Relaxed structures from a DFT study of interstitial H in amorphous In-Ga-Zn oxide (In:Ga:Zn = 1:3:6)

They can include metastable forms and reference structures, such as a clean host or a free molecule. Learned potentials proposed many of the starting structures, and made any amorphous part.

A periodic cell (Ga21HIn7O84Zn42, charge +1), relaxed in r2SCAN:
155
Lattice="12.5908 0 0 0 12.5908 0 0 0 12.5908" pbc="T T T"
O 7.587 7.327 0.143
O 2.695 7.473 0.116
Zn 1.47 0.397 0.299
Ga 1.209 6.472 0.427
O 10.67 9.269 0.642
O 11.141 4.252 0.656
Zn 0.272 3.39 0.96
Zn 10.72 7.315 1.027
Ga 11.76 10.711 1.113
O 7.718 0.277 1.237
Ga 9.507 0.78 1.184
Zn 8.959 10.236 1.292
O 1.571 4.926 1.356
Zn 4.679 10.95 1.404
Ga 6.47 3.318 1.53
O 8.271 4.05 1.496
O 5.429 9.072 1.524
O 10.291 11.759 1.451
O 3.877 2.233 1.557
In 7.556 6.094 1.742
O 5.729 5 1.769
O 12.586 7.051 1.761
In 3.505 8.251 1.815
O 2.92 10.2 1.762
Zn 2.912 3.747 2.04
O 1.799 0.163 2.305
O 9.472 6.672 2.304
Zn 10.059 3.774 2.398
O 0.103 10.29 2.646
O 9.899 1.819 2.667
Zn 6.739 0.494 2.89
Zn 3.616 0.983 2.945
O 1.011 3.048 2.886
O 5.018 12.121 2.905
Zn 0.282 5.19 2.979
O 8.075 10.148 3.049
Ga 1.796 10.956 2.978
O 6.472 2.388 3.093
Zn 6.611 8.912 3.113
Zn 0.619 1.267 3.321
Zn 12.505 8.434 3.259
Zn 4.904 5.602 3.409
O 3.574 6.967 3.373
O 6.783 7.017 3.549
O 11.138 4.701 3.659
O 3.691 4.021 3.863
Ga 10.17 6.244 3.927
Ga 10.16 1.154 4.333
O 11.09 7.727 4.446
O 1.468 8.475 4.415
O 11.953 1.001 4.641
H 4.575 8.907 4.598
Ga 8.357 11.042 4.621
O 2.576 11.092 4.647
In 5.344 2.951 4.72
Zn 1.991 3.651 4.685
Ga 2.312 6.92 4.747
O 5.358 9.473 4.684
O 7.305 12.588 4.723
O 1.123 5.479 4.817
O 4.113 1.207 4.918
In 4.632 11.609 4.89
O 9.947 11.963 4.964
O 8.944 5.488 5.102
Ga 7.245 6.169 5.135
O 5.801 5.014 5.201
O 9.304 2.17 5.63
Zn 1.636 9.84 5.843
O 12.297 10.236 5.89
O 1.661 2.495 6.119
O 7.913 9.992 6.056
Ga 7.809 1.155 6.15
Zn 12.363 2.143 6.166
Zn 9.74 4.057 6.224
Ga 11.347 11.75 6.221
O 3.285 6.75 6.264
In 11.304 8.483 6.343
O 6.46 2.379 6.404
Zn 6.286 8.929 6.428
Zn 4.573 5.313 6.68
Zn 0.207 5.524 6.652
O 7.127 7.144 6.669
O 11.61 3.848 6.806
O 5.013 11.816 6.88
In 4.011 1.247 7.109
O 12.15 0.471 7.215
O 3.978 3.5 7.401
O 12.583 7.3 7.36
O 9.629 8.292 7.582
O 2.279 9.27 7.614
O 8.059 0.236 7.715
Ga 8.826 10.003 7.661
O 10.381 10.997 7.714
Zn 2.071 3.386 7.761
O 4.912 8.911 7.757
O 9.181 5.125 7.935
Ga 8.487 6.857 7.913
Ga 3.491 7.685 7.869
O 2.605 12.495 7.899
Zn 3.613 10.739 8.005
Zn 6.423 2.886 8.299
Ga 0.951 0.371 8.417
O 1.019 4.892 8.413
O 4.525 6.149 8.447
Zn 12.139 3.517 8.686
In 6.309 12.207 8.684
O 5.239 1.422 8.835
Zn 0.835 8.351 8.751
O 7.498 10.177 8.914
O 1.003 2.132 9.065
Zn 4.222 4.261 9.294
Zn 8.849 0.942 9.449
O 8.124 2.703 9.351
Ga 11.075 11.536 9.385
Ga 9.231 4.159 9.496
O 2.422 7.307 9.516
Zn 5.808 9.276 9.457
O 0.34 11.602 9.542
O 6.072 4.396 9.638
O 7.734 7.167 9.552
O 4.862 11.023 9.576
Zn 5.955 6.444 9.698
O 10.684 0.679 9.782
Ga 1.751 5.617 9.968
O 10.956 3.768 10.154
O 0.148 8.941 10.441
O 10.218 10.32 10.441
O 2.767 4.141 10.484
Zn 8.38 10.582 10.631
O 7.551 12.468 10.586
Zn 1.936 2.399 10.814
O 5.249 8.078 10.858
Zn 6.94 3.395 11
Zn 3.277 8.345 11.036
Ga 0.945 10.5 10.953
Zn 3.821 11.787 10.971
O 8.531 4.697 11.147
O 2.715 10.2 11.074
Zn 11.386 1.748 11.203
Zn 8.558 6.705 11.237
Zn 10.992 8.733 11.208
O 0.596 5.883 11.377
Zn 11.38 5.22 11.495
O 2.903 0.843 11.56
O 10.45 6.928 11.661
O 0.467 2.03 12.183
O 9.774 1.759 12.285
Ga 6.96 12.172 12.308
Zn 6.33 8.694 12.393
O 7.573 10.338 12.407
Zn 4.51 1.517 12.505
O 6.193 2.519 12.472
Zn 9.378 3.608 12.504
O 0.332 11.418 12.456
O 5.137 12.13 12.515

A periodic cell (Ga21HIn7O84Zn42, charge +1), relaxed in HSE06:
155
Lattice="12.5908 0 0 0 12.5908 0 0 0 12.5908" pbc="T T T"
O 7.56 7.289 0.138
O 2.693 7.487 0.132
Zn 1.477 0.399 0.294
Ga 1.214 6.477 0.429
O 11.145 4.251 0.649
O 10.68 9.272 0.647
Zn 0.287 3.406 0.933
Zn 10.72 7.316 1.026
Ga 11.764 10.712 1.111
O 7.716 0.261 1.235
Ga 9.498 0.776 1.192
O 1.579 4.93 1.342
Zn 8.967 10.244 1.3
Zn 4.688 10.949 1.427
O 10.3 11.765 1.439
O 3.837 2.219 1.547
Ga 6.481 3.33 1.532
O 8.275 4.056 1.508
O 5.433 9.069 1.533
In 7.558 6.092 1.749
O 5.74 5.004 1.78
O 12.588 7.051 1.755
In 3.518 8.254 1.816
O 2.933 10.192 1.794
Zn 2.919 3.756 2.047
O 1.796 0.161 2.309
O 9.46 6.688 2.302
Zn 10.067 3.753 2.401
O 0.105 10.289 2.64
O 9.868 1.806 2.68
Zn 6.745 0.498 2.899
Zn 3.626 0.984 2.946
O 1.014 3.07 2.877
O 5.021 12.118 2.933
Zn 0.285 5.188 2.977
Ga 1.789 10.96 2.975
O 6.441 2.386 3.081
Zn 6.618 8.913 3.127
O 8.091 10.142 3.064
Zn 0.623 1.288 3.305
Zn 12.503 8.433 3.258
Zn 4.913 5.612 3.418
O 3.575 6.977 3.369
O 11.132 4.717 3.641
O 6.791 7.011 3.555
O 3.705 4.019 3.866
Ga 10.16 6.247 3.915
Ga 10.159 1.145 4.342
O 11.078 7.725 4.443
O 1.459 8.465 4.42
O 11.949 1.046 4.611
H 4.585 8.895 4.601
Ga 8.377 11.044 4.627
O 2.552 11.09 4.649
O 7.365 0.018 4.71
In 5.349 2.953 4.719
Zn 1.995 3.66 4.678
Ga 2.317 6.923 4.743
O 5.351 9.477 4.685
O 1.132 5.485 4.813
O 4.122 1.21 4.93
In 4.587 11.598 4.892
O 9.976 11.95 4.968
O 8.946 5.489 5.097
Ga 7.249 6.162 5.137
O 5.803 5.014 5.205
O 9.316 2.165 5.639
Zn 1.61 9.828 5.842
O 12.27 10.205 5.933
Ga 7.814 1.166 6.149
O 1.656 2.508 6.11
O 7.92 10.004 6.061
Zn 12.364 2.139 6.156
Zn 9.742 4.057 6.226
O 3.288 6.755 6.258
In 11.292 8.446 6.338
Ga 11.331 11.721 6.255
O 6.479 2.4 6.386
Zn 6.291 8.931 6.424
Zn 4.559 5.305 6.678
Zn 0.213 5.516 6.655
O 7.143 7.148 6.659
O 11.61 3.846 6.809
O 5.007 11.812 6.861
In 4.015 1.24 7.102
O 12.161 0.454 7.193
O 3.97 3.489 7.405
O 12.566 7.289 7.365
O 9.626 8.292 7.575
O 2.286 9.266 7.608
O 8.039 0.251 7.715
Ga 8.825 9.997 7.666
O 10.359 11.013 7.743
Zn 2.063 3.371 7.761
O 4.916 8.904 7.754
O 9.176 5.126 7.94
Ga 8.487 6.856 7.914
Ga 3.496 7.685 7.862
O 2.603 12.508 7.885
Zn 3.609 10.745 8.001
Zn 6.428 2.88 8.293
Ga 0.948 0.368 8.405
O 1.023 4.887 8.416
O 4.523 6.151 8.442
Zn 12.138 3.523 8.687
Zn 0.842 8.344 8.743
In 6.306 12.204 8.672
O 5.246 1.411 8.802
O 7.498 10.176 8.914
O 0.996 2.123 9.057
Zn 4.221 4.266 9.285
O 8.123 2.708 9.353
Ga 11.072 11.542 9.405
Zn 8.836 0.942 9.45
Ga 9.226 4.16 9.498
O 7.737 7.152 9.549
O 2.424 7.3 9.511
Zn 5.796 9.288 9.451
O 0.335 11.616 9.546
O 6.065 4.394 9.633
O 4.86 11.036 9.563
Zn 5.952 6.445 9.696
O 10.673 0.68 9.789
Ga 1.752 5.613 9.966
O 10.951 3.784 10.149
O 0.147 8.955 10.426
O 2.762 4.138 10.473
O 10.218 10.328 10.454
Zn 8.379 10.586 10.628
O 7.537 12.46 10.587
Zn 1.936 2.388 10.803
O 5.25 8.09 10.857
Ga 0.946 10.504 10.947
Zn 6.934 3.407 10.998
Zn 3.273 8.339 11.038
Zn 3.828 11.777 10.982
O 8.533 4.689 11.148
O 2.711 10.199 11.067
Zn 11.374 1.747 11.215
Zn 8.557 6.695 11.24
Zn 11.002 8.74 11.211
O 0.607 5.89 11.378
Zn 11.385 5.233 11.488
O 2.914 0.843 11.557
O 10.448 6.935 11.66
O 0.469 2.026 12.178
O 9.774 1.763 12.306
Ga 6.96 12.155 12.31
Zn 6.334 8.681 12.402
O 7.578 10.331 12.407
Zn 4.517 1.516 12.515
O 6.189 2.539 12.48
Zn 9.383 3.615 12.513
O 0.342 11.41 12.458
O 5.142 12.122 12.525

A periodic cell (Ga21HIn7O84Zn42, charge -1), relaxed in r2SCAN:
155
Lattice="12.5908 0 0 0 12.5908 0 0 0 12.5908" pbc="T T T"
O 7.59 7.339 0.134
O 2.72 7.351 0.197
Zn 1.395 0.421 0.254
Ga 1.216 6.346 0.547
O 11.017 4.319 0.57
O 10.634 9.281 0.634
Zn 0.057 3.308 0.818
Zn 10.748 7.305 0.986
Ga 11.734 10.709 1.13
O 7.687 0.261 1.214
Ga 9.472 0.788 1.195
Zn 8.931 10.246 1.278
O 8.211 4.051 1.449
O 1.379 4.709 1.447
Zn 4.649 10.955 1.44
O 10.273 11.774 1.442
Ga 6.361 3.329 1.528
O 5.382 9.07 1.528
O 4.027 2.352 1.633
O 0.009 7.201 1.643
H 12.064 1.944 1.69
In 7.567 6.1 1.733
O 5.718 5.046 1.765
O 2.882 10.206 1.788
In 3.459 8.262 1.912
O 1.825 0.229 2.228
Zn 2.924 3.764 2.238
Zn 9.982 3.731 2.345
O 9.52 6.608 2.269
O 9.665 1.808 2.723
O 0.09 10.321 2.661
Zn 6.735 0.519 2.893
Zn 0.422 1.472 2.923
O 4.991 12.19 2.878
Zn 3.566 1.055 2.99
O 8.1 10.139 3.032
Ga 1.764 11.067 2.957
O 6.555 2.421 3.094
O 3.413 6.731 3.227
Zn 0.005 8.41 3.2
Zn 6.517 8.993 3.197
Zn 0.413 4.653 3.303
O 1.465 2.98 3.428
Zn 5.005 5.674 3.467
O 6.808 7.034 3.535
O 11.136 4.57 3.628
Ga 10.277 6.188 3.863
O 3.87 4.09 4.001
Ga 10.208 1.161 4.333
O 11.19 7.661 4.406
O 1.513 8.419 4.41
O 12.01 1.123 4.495
Ga 8.38 11.046 4.597
O 2.511 11.169 4.642
O 7.382 0.034 4.705
Ga 2.349 6.856 4.747
O 5.407 9.582 4.65
In 5.484 2.96 4.755
In 4.636 11.505 4.838
O 4.186 1.237 4.913
O 10.008 11.954 4.95
O 1.231 5.37 4.994
Zn 2.363 3.55 5.057
O 9.053 5.534 5.105
Ga 7.356 6.232 5.123
O 5.959 5.045 5.241
O 9.389 2.153 5.678
Zn 1.663 9.821 5.79
O 12.304 10.173 5.922
O 7.976 9.986 6.028
Zn 12.558 2.085 6.051
Ga 7.875 1.158 6.152
Zn 9.819 4.039 6.193
O 3.368 6.774 6.24
Ga 11.341 11.681 6.242
In 11.316 8.41 6.31
Zn 6.202 8.969 6.281
O 1.875 2.312 6.404
O 6.607 2.447 6.412
O 7.166 7.216 6.645
Zn 4.688 5.378 6.662
Zn 0.25 5.491 6.718
O 11.708 3.771 6.753
O 4.951 11.829 6.854
In 3.861 1.207 7.042
O 12.2 0.434 7.128
O 4.037 3.607 7.388
O 12.564 7.259 7.4
O 9.667 8.287 7.593
O 2.266 9.234 7.594
Ga 8.819 9.983 7.642
O 8.036 0.207 7.709
O 10.367 10.996 7.736
Ga 3.511 7.708 7.849
O 4.921 8.942 7.75
O 9.197 5.127 7.9
Ga 8.498 6.868 7.894
Zn 2.155 3.408 7.961
Zn 3.622 10.705 7.987
O 2.586 12.415 7.989
Zn 6.344 2.898 8.279
Ga 0.928 0.342 8.409
O 4.576 6.221 8.445
O 0.989 4.868 8.486
Zn 12.118 3.433 8.647
In 6.242 12.218 8.617
O 5.153 1.427 8.738
Zn 0.843 8.34 8.747
O 7.49 10.172 8.893
O 0.971 2.09 9.077
O 8.072 2.699 9.342
Zn 4.249 4.379 9.269
Zn 8.783 0.93 9.438
Ga 11.038 11.541 9.401
Ga 9.189 4.153 9.455
O 7.76 7.184 9.537
O 2.42 7.289 9.541
Zn 5.802 9.278 9.45
O 6.089 4.44 9.638
O 4.856 11.021 9.588
O 0.296 11.608 9.568
O 10.634 0.698 9.711
Zn 5.979 6.49 9.73
Ga 1.732 5.617 10.019
O 10.921 3.765 10.097
O 2.79 4.127 10.433
O 0.118 8.941 10.417
O 10.178 10.361 10.482
Zn 8.325 10.589 10.608
O 7.483 12.474 10.563
Zn 1.972 2.379 10.774
O 5.242 8.085 10.87
Zn 6.911 3.394 10.99
Ga 0.927 10.484 10.955
Zn 3.799 11.757 10.986
Zn 11.335 1.755 11.136
O 8.504 4.714 11.1
Zn 3.251 8.282 11.12
O 2.694 10.156 11.094
Zn 8.559 6.714 11.23
Zn 10.968 8.768 11.213
Zn 11.355 5.238 11.426
O 0.617 5.796 11.456
O 2.906 0.836 11.578
O 10.449 6.951 11.606
O 0.458 2.03 11.983
O 9.754 1.75 12.277
Ga 6.918 12.169 12.295
Zn 6.302 8.692 12.428
O 7.538 10.339 12.388
O 6.159 2.521 12.453
Zn 9.302 3.597 12.46
O 0.302 11.4 12.452
O 5.1 12.121 12.521
Zn 4.47 1.505 12.574

A periodic cell (Ga21HIn7O84Zn42, charge -1), relaxed in r2SCAN:
155
Lattice="12.5908 0 0 0 12.5908 0 0 0 12.5908" pbc="T T T"
Zn 1.408 0.412 0.243
O 7.571 7.315 0.152
O 2.697 7.366 0.198
O 11.009 4.277 0.526
Ga 1.205 6.347 0.541
O 10.637 9.268 0.604
Zn 0.078 3.323 0.829
Zn 10.745 7.302 0.972
Ga 9.424 0.771 1.135
Ga 11.721 10.712 1.096
O 7.643 0.247 1.181
Zn 8.93 10.181 1.234
O 8.207 4.028 1.435
O 1.391 4.713 1.445
O 10.235 11.762 1.356
Ga 6.332 3.313 1.531
O 5.331 9.041 1.535
Zn 4.589 10.924 1.453
O 4.048 2.353 1.633
O 12.585 7.19 1.648
H 12.063 1.957 1.676
O 5.715 5.034 1.766
In 7.569 6.078 1.751
O 2.825 10.187 1.775
In 3.399 8.247 1.952
O 1.816 0.229 2.217
Zn 2.951 3.779 2.243
Zn 9.981 3.729 2.329
O 9.526 6.595 2.266
O 9.675 1.79 2.649
O 0.049 10.329 2.647
Zn 6.694 0.505 2.863
Zn 0.419 1.477 2.909
O 4.953 12.175 2.872
Zn 3.551 1.062 2.995
O 8.085 10.078 2.967
Ga 1.729 11.066 2.952
O 6.563 2.407 3.092
O 3.408 6.664 3.205
Zn 12.561 8.417 3.214
Zn 6.485 8.961 3.189
Zn 0.426 4.644 3.304
O 1.486 2.971 3.412
Zn 5.022 5.649 3.485
O 11.144 4.563 3.597
O 6.789 6.997 3.556
Ga 10.289 6.182 3.865
O 3.898 4.061 4.019
Ga 10.181 1.14 4.282
O 1.57 8.418 4.314
O 11.19 7.65 4.44
O 11.985 1.128 4.466
Ga 8.382 11.006 4.513
O 5.37 9.558 4.637
O 2.482 11.17 4.632
O 7.399 12.584 4.617
Ga 2.345 6.834 4.723
In 5.519 2.919 4.782
In 4.61 11.487 4.837
O 4.179 1.232 4.917
O 10.009 11.927 4.897
O 1.224 5.359 4.993
Zn 2.382 3.518 5.054
O 9.051 5.501 5.082
Ga 7.359 6.204 5.146
O 5.987 4.986 5.278
O 9.365 2.106 5.648
Zn 1.646 9.783 5.753
O 12.293 10.154 5.844
O 7.98 9.926 5.926
Zn 12.523 2.1 6.024
Ga 7.902 1.02 6.138
Zn 9.778 4.01 6.19
O 3.367 6.77 6.217
Ga 11.371 11.685 6.184
In 11.203 8.467 6.346
Zn 6.195 8.943 6.26
O 1.838 2.302 6.395
O 6.631 2.314 6.434
Zn 4.67 5.359 6.647
O 11.672 3.784 6.733
Zn 0.209 5.524 6.696
O 7.138 7.195 6.654
O 4.932 11.825 6.847
O 12.212 0.437 7.091
In 3.89 1.204 7.059
O 4.015 3.564 7.358
O 12.508 7.292 7.368
O 8.049 12.43 7.527
O 9.577 8.419 7.613
O 2.256 9.238 7.563
Ga 8.714 10.282 7.559
O 4.911 8.928 7.739
O 10.429 10.988 7.694
Ga 3.493 7.706 7.83
Zn 2.119 3.412 7.932
O 9.16 5.161 7.9
Ga 8.494 6.952 7.91
Zn 3.618 10.712 7.976
O 2.602 12.447 8.041
Zn 6.43 2.838 8.286
Ga 0.923 0.362 8.387
O 4.534 6.195 8.43
O 0.972 4.886 8.46
Zn 12.092 3.458 8.619
In 6.293 12.218 8.627
Zn 0.819 8.345 8.712
O 5.197 1.413 8.761
O 7.455 10.152 8.901
O 0.932 2.105 9.081
Zn 4.264 4.326 9.223
O 8.118 2.635 9.375
Ga 9.165 4.156 9.433
Zn 5.765 9.28 9.449
Ga 11.001 11.596 9.364
O 2.396 7.3 9.519
O 0.266 11.638 9.544
O 6.114 4.425 9.554
O 7.73 7.191 9.557
O 4.86 11.037 9.575
O 10.627 0.749 9.724
Zn 5.956 6.499 9.668
Ga 1.733 5.62 9.995
O 10.908 3.782 10.086
Zn 8.833 1.082 10.254
O 2.798 4.128 10.392
O 0.094 8.95 10.382
O 10.178 10.435 10.507
Zn 8.311 10.5 10.594
O 7.443 12.422 10.624
Zn 1.989 2.386 10.751
O 5.201 8.071 10.856
Ga 0.896 10.501 10.913
Zn 3.773 11.764 10.946
Zn 6.852 3.478 11.003
O 2.664 10.167 11.046
Zn 11.433 1.807 11.085
O 8.48 4.716 11.086
Zn 3.213 8.292 11.115
Zn 8.54 6.717 11.236
Zn 10.944 8.787 11.169
Zn 11.353 5.254 11.405
O 0.623 5.782 11.445
O 2.909 0.845 11.562
O 10.437 6.961 11.588
O 0.492 2.051 11.993
O 9.667 1.711 12.147
Ga 6.851 12.046 12.331
O 6.142 2.539 12.437
Zn 9.29 3.604 12.441
Zn 6.235 8.621 12.439
O 7.507 10.257 12.371
O 0.299 11.409 12.432
O 5.043 12.083 12.531
Zn 4.471 1.491 12.569

A periodic cell (Ga21HIn7O84Zn42, charge -1), relaxed in HSE06:
155
Lattice="12.5908 0 0 0 12.5908 0 0 0 12.5908" pbc="T T T"
O 7.56 7.297 0.113
Zn 1.39 0.413 0.247
O 2.715 7.338 0.189
O 11.015 4.312 0.548
Ga 1.207 6.339 0.538
O 10.629 9.281 0.619
Zn 0.062 3.312 0.798
Zn 10.742 7.306 0.969
Ga 11.728 10.701 1.116
O 7.677 0.243 1.203
Ga 9.459 0.778 1.192
Zn 8.929 10.249 1.274
O 1.369 4.712 1.444
Zn 4.64 10.943 1.445
O 10.272 11.771 1.421
Ga 6.402 3.339 1.514
O 8.225 4.053 1.451
O 5.378 9.059 1.518
O 3.943 2.307 1.615
O 0.003 7.205 1.62
H 12.057 1.959 1.695
In 7.569 6.099 1.728
O 5.735 5.039 1.76
O 2.881 10.177 1.798
In 3.47 8.245 1.881
O 1.797 0.201 2.228
Zn 2.906 3.749 2.233
Zn 10.006 3.705 2.331
O 9.509 6.616 2.254
O 0.079 10.305 2.644
O 9.659 1.79 2.72
Zn 6.718 0.507 2.886
Zn 0.42 1.456 2.936
Ga 1.75 11.042 2.945
O 4.977 12.17 2.892
Zn 3.548 1.031 2.99
O 8.1 10.132 3.03
O 6.511 2.408 3.066
O 3.422 6.755 3.227
Zn 12.575 8.396 3.192
Zn 6.516 8.982 3.192
Zn 0.408 4.652 3.31
O 1.444 2.98 3.425
Zn 4.997 5.666 3.45
O 6.817 7.023 3.522
O 11.128 4.585 3.607
Ga 10.253 6.186 3.846
O 3.865 4.081 3.986
Ga 10.194 1.143 4.331
O 11.157 7.656 4.399
O 1.475 8.393 4.418
O 11.989 1.121 4.494
O 5.408 9.576 4.643
Ga 8.377 11.038 4.592
O 2.495 11.14 4.629
O 7.405 0.036 4.685
In 5.471 2.956 4.733
Ga 2.347 6.854 4.737
In 4.603 11.468 4.829
O 4.174 1.243 4.909
O 10.007 11.938 4.941
Zn 2.358 3.538 5.045
O 1.238 5.366 4.993
O 9.038 5.519 5.084
Ga 7.344 6.216 5.11
O 5.941 5.042 5.223
O 9.38 2.138 5.67
Zn 1.628 9.802 5.783
O 12.271 10.152 5.941
O 7.97 9.989 6.024
Ga 7.858 1.16 6.135
Zn 12.546 2.069 6.051
Zn 9.807 4.028 6.183
O 3.363 6.78 6.227
Ga 11.319 11.665 6.246
In 11.3 8.385 6.295
Zn 6.198 8.96 6.274
O 1.864 2.303 6.398
O 6.609 2.466 6.374
Zn 4.664 5.372 6.646
O 7.17 7.206 6.624
O 11.695 3.763 6.746
Zn 0.245 5.481 6.711
O 4.925 11.819 6.828
In 3.834 1.19 7.013
O 12.184 0.413 7.122
O 4.009 3.612 7.376
O 12.532 7.247 7.393
O 9.654 8.278 7.566
O 2.26 9.223 7.585
Ga 8.809 9.969 7.636
O 7.995 0.22 7.697
O 4.91 8.938 7.739
O 10.338 11.002 7.736
Ga 3.505 7.706 7.835
O 9.18 5.118 7.891
Ga 8.491 6.858 7.879
Zn 2.135 3.388 7.961
Zn 3.603 10.703 7.976
O 2.563 12.412 7.963
Zn 6.332 2.89 8.249
Ga 0.912 0.333 8.398
O 4.567 6.226 8.431
O 0.975 4.858 8.479
Zn 12.103 3.434 8.641
In 6.215 12.219 8.589
O 5.134 1.42 8.68
Zn 0.835 8.321 8.732
O 7.481 10.166 8.881
O 0.951 2.076 9.068
Zn 4.237 4.385 9.244
O 8.052 2.695 9.329
Zn 8.756 0.924 9.424
Ga 9.168 4.145 9.444
Zn 5.782 9.292 9.434
Ga 11.023 11.538 9.395
O 7.756 7.163 9.52
O 2.409 7.27 9.528
O 6.071 4.433 9.618
O 4.842 11.035 9.567
O 0.278 11.609 9.564
O 10.605 0.684 9.715
Zn 5.97 6.488 9.715
Ga 1.721 5.602 10.008
O 10.898 3.771 10.079
O 2.775 4.11 10.4
O 0.11 8.943 10.397
O 10.165 10.351 10.461
Zn 8.316 10.595 10.591
O 7.458 12.464 10.555
Zn 1.958 2.359 10.763
O 5.234 8.093 10.854
Ga 0.918 10.478 10.94
Zn 6.886 3.397 10.973
Zn 3.793 11.743 10.988
Zn 11.314 1.737 11.14
O 8.488 4.696 11.088
Zn 3.239 8.269 11.103
O 2.681 10.148 11.077
Zn 8.551 6.695 11.217
Zn 10.965 8.767 11.198
Zn 11.35 5.241 11.408
O 0.617 5.784 11.448
O 2.902 0.826 11.569
O 10.438 6.949 11.59
O 0.445 2.017 11.976
O 9.741 1.747 12.285
Ga 6.909 12.148 12.287
Zn 9.304 3.599 12.45
Zn 6.301 8.676 12.42
O 7.535 10.328 12.375
O 0.301 11.383 12.443
O 6.144 2.538 12.453
O 5.096 12.106 12.522
Zn 4.467 1.496 12.577
